Relaxed crystal structures

CaFe3Ti4O12 (Im-3), relaxed in r2SCAN:
{"group": "Im-3", "cell": {"a": 7.453}, "sites": [["Ca", "2a", 0, 0, 0], ["Fe", "6b", 0, 0.5, 0.5], ["Ti", "8c", 0.25, 0.25, 0.25], ["O", "24g", 0, 0.1859, 0.3004]]}

CaNi3Mn4O12 (Im-3), relaxed in r2SCAN:
{"group": "Im-3", "cell": {"a": 7.193}, "sites": [["Ca", "2a", 0, 0, 0], ["Ni", "6b", 0, 0.5, 0.5], ["Mn", "8c", 0.25, 0.25, 0.25], ["O", "24g", 0, 0.1861, 0.3026]]}

CaNi4Mn3O12 (Im-3), relaxed in r2SCAN:
{"group": "Im-3", "cell": {"a": 7.205}, "sites": [["Ca", "2a", 0, 0, 0], ["Mn", "6b", 0, 0.5, 0.5], ["Ni", "8c", 0.25, 0.25, 0.25], ["O", "24g", 0, 0.1819, 0.3087]]}

CaMn3Pt4O12 (Im-3), relaxed in r2SCAN:
{"group": "Im-3", "cell": {"a": 7.641}, "sites": [["Ca", "2a", 0, 0, 0], ["Mn", "6b", 0, 0.5, 0.5], ["Pt", "8c", 0.25, 0.25, 0.25], ["O", "24g", 0, 0.1721, 0.3141]]}

CaNi3Mn4O12 (Im-3), relaxed in r2SCAN+U:
{"group": "Im-3", "cell": {"a": 7.225}, "sites": [["Ca", "2a", 0, 0, 0], ["Ni", "6b", 0, 0.5, 0.5], ["Mn", "8c", 0.25, 0.25, 0.25], ["O", "24g", 0, 0.1875, 0.3009]]}

CaCu3Ge4O12 (Im-3), relaxed in r2SCAN:
{"group": "Im-3", "cell": {"a": 7.218}, "sites": [["Ca", "2a", 0, 0, 0], ["Cu", "6b", 0, 0.5, 0.5], ["Ge", "8c", 0.25, 0.25, 0.25], ["O", "24g", 0, 0.1844, 0.3007]]}

CaMn3Ge4O12 (Im-3), relaxed in r2SCAN:
{"group": "Im-3", "cell": {"a": 7.343}, "sites": [["Ca", "2a", 0, 0, 0], ["Mn", "6b", 0, 0.5, 0.5], ["Ge", "8c", 0.25, 0.25, 0.25], ["O", "24g", 0, 0.1986, 0.2923]]}

CaFeO3 (Im-3), relaxed in r2SCAN:
{"group": "Im-3", "cell": {"a": 7.507}, "sites": [["Ca", "2a", 0, 0, 0], ["Ca", "6b", 0, 0.5, 0.5], ["Fe", "8c", 0.25, 0.25, 0.25], ["O", "24g", 0, 0.2226, 0.2746]]}

CaFeO3 (Im-3), relaxed in PBEsol:
{"group": "Im-3", "cell": {"a": 7.413}, "sites": [["Ca", "2a", 0, 0, 0], ["Ca", "6b", 0, 0.5, 0.5], ["Fe", "8c", 0.25, 0.25, 0.25], ["O", "24g", 0, 0.2233, 0.2741]]}

Ca3Fe4TiO12 (Cm), relaxed in r2SCAN:
{"group": "Cm", "cell": {"a": 10.72, "b": 7.29, "c": 7.44, "beta": 133.38}, "sites": [["Ca", "2a", 0, 0, 0], ["Ca", "2a", 0.0012, 0, 0.5123], ["Ca", "2a", 0.4729, 0, 0.9492], ["Fe", "4b", 0.2408, 0.2505, 0.4852], ["Fe", "4b", 0.2638, 0.2429, 0.0365], ["Ti", "2a", 0.5804, 0, 0.6054], ["O", "2a", 0.1901, 0, 0.4606], ["O", "2a", 0.1957, 0, 0.9383], ["O", "2a", 0.797, 0, 0.0651], ["O", "2a", 0.8021, 0, 0.5471], ["O", "4b", 0.1712, 0.2601, 0.1769], ["O", "4b", 0.28, 0.2762, 0.7903], ["O", "4b", 0.4882, 0.1774, 0.6782], ["O", "4b", 0.4971, 0.1803, 0.3296]]}
